Relaxed surfaces of WTi3C4 (Cmmm)

Miller indices refer to the conventional cell with roughly a = 8.6 Å, b = 6.1 Å, c = 3.1 Å. A slab's termination, or an adsorbate's site, needn't be the most stable one. Unless it was free, the lattice is the bulk crystal's, which may come from another functional.

A (021) slab (20 C, 15 Ti and 5 W atoms), relaxed in r2SCAN:
40
Lattice="6.1159 0 0 0.0254 6.1158 0 0 0 23.4148" pbc="T T F"
C 6.127 6.101 7.346
C 3.091 3.079 7.353
C 6.118 3.082 7.36
C 3.108 6.105 7.36
Ti 1.542 1.535 7.473
Ti 4.603 1.533 7.475
Ti 1.552 4.596 7.475
W 4.621 4.602 7.547
C 1.543 1.537 9.515
C 4.599 1.544 9.528
C 1.563 4.593 9.528
C 4.618 4.599 9.508
Ti 0.036 0.036 9.606
Ti 3.054 0.028 9.599
W 3.052 3.04 9.6
Ti 0.041 3.054 9.599
C 0.011 0.011 11.709
C 3.078 0.012 11.707
W 1.552 1.545 11.707
Ti 4.609 1.545 11.707
C 0.025 3.078 11.707
C 3.092 3.079 11.706
Ti 1.564 4.603 11.707
Ti 4.622 4.603 11.707
Ti 3.062 0.036 13.816
W 0.051 0.051 13.815
Ti 0.049 3.062 13.816
Ti 3.067 3.055 13.809
C 4.62 1.546 13.887
C 1.56 1.553 13.9
C 1.565 4.613 13.887
C 4.626 4.607 13.907
Ti 1.562 1.555 15.942
Ti 4.616 1.558 15.939
Ti 1.577 4.61 15.939
W 4.623 4.604 15.868
C 0.012 0.012 16.062
C 3.101 0.008 16.055
C 0.021 3.101 16.055
C 3.118 3.105 16.069

A (100) slab (12 C, 9 Ti and 3 W atoms), relaxed in r2SCAN with the first 8 atoms held:
24
Lattice="3.0589 0 0 0 6.1394 0 0 0 25.5391" pbc="T T F"
C 0 0 11.706
Ti 1.529 1.535 11.696
C 0 3.07 11.686
Ti 1.529 4.605 11.696
W 0 0 13.854
C 1.529 1.529 13.854
Ti 0 3.07 13.854
C 1.529 4.61 13.854
C 0 0 7.355
C 0 3.07 7.389
Ti 1.529 1.518 7.462
Ti 1.529 4.621 7.462
C 1.529 1.538 9.525
C 1.529 4.602 9.525
Ti 0 0 9.576
W 0 3.07 9.552
C 0 0 16.04
Ti 1.529 1.497 15.964
Ti 1.529 4.642 15.964
C 0 3.07 16.055
W 0 3.07 18.008
Ti 0 0 18.079
C 1.529 1.564 18.217
C 1.529 4.575 18.217
